Relaxed structures: P63/mmc Zr(0001) on Pm-3m TaIr3(111)

3 cells of Zr(0001) on 1 of TaIr3(111), with [01-10] along [10-1]; the film is strained by −2.0% and −2.0% in the plane and +1.3% along its normal. The learned potential PET-MAD placed the film on the substrate, for up to three pairs of terminations. DFT then relaxed up to 6 Å on each side of the interface, with the rest of the substrate held and the rest of the film rigid, and the same atoms of each slab alone.

The interface (Ir18Ta6Zr15), relaxed in r2SCAN+rVV10:
39
Lattice="5.4956 0 0 -2.7478 4.7594 0 0 0 38.4" pbc="T T F"
Ir 0.002 1.607 7.26
Ta 2.748 1.584 7.298
Ir -1.356 3.953 7.262
Ir 1.356 3.952 7.261
Ta -0.002 3.174 9.388
Ir 1.374 0.795 9.461
Ir 4.121 0.792 9.46
Ir 2.748 3.173 9.46
Ta 0 0 11.707
Ir 2.748 0 11.707
Ir -1.374 2.38 11.707
Ir 1.374 2.38 11.707
Ta 2.755 1.582 13.901
Ir 0.004 1.59 13.953
Ir -1.367 3.961 13.957
Ir 1.371 3.959 13.956
Ir 1.384 0.8 16.187
Ir 4.123 0.785 16.171
Ir 2.746 3.162 16.179
Ta -0.023 3.169 16.256
Ta -2.678 4.752 18.295
Ir 2.752 0.015 18.493
Ir 4.042 2.312 18.486
Ir 1.336 2.424 18.485
Zr 2.169 1.541 20.816
Zr -0.572 3.196 20.763
Zr 2.06 4.729 21.027
Zr 0.329 1.579 23.416
Zr 3.086 3.1 23.428
Zr 0.278 4.71 23.458
Zr 2.14 1.539 26.083
Zr -0.607 3.125 26.083
Zr 2.141 4.712 26.083
Zr 0.306 1.535 28.707
Zr 3.054 3.122 28.707
Zr 0.306 4.708 28.707
Zr 2.137 1.536 31.164
Zr -0.611 3.122 31.164
Zr 2.137 4.709 31.164

The strained slab of P63/mmc Zr(0001) alone (Zr15), relaxed in r2SCAN+rVV10:
15
Lattice="5.4956 0 0 -2.7478 4.7594 0 0 0 24" pbc="T T F"
Zr 2.134 1.525 6.909
Zr -0.607 3.109 6.898
Zr 2.144 4.705 6.905
Zr 0.298 1.533 9.348
Zr 3.051 3.118 9.346
Zr 0.301 4.7 9.348
Zr 2.141 1.529 12.004
Zr -0.607 3.115 12.004
Zr 2.141 4.702 12.004
Zr 0.306 1.525 14.628
Zr 3.054 3.112 14.628
Zr 0.306 4.698 14.628
Zr 2.137 1.526 17.085
Zr -0.611 3.112 17.085
Zr 2.137 4.699 17.085
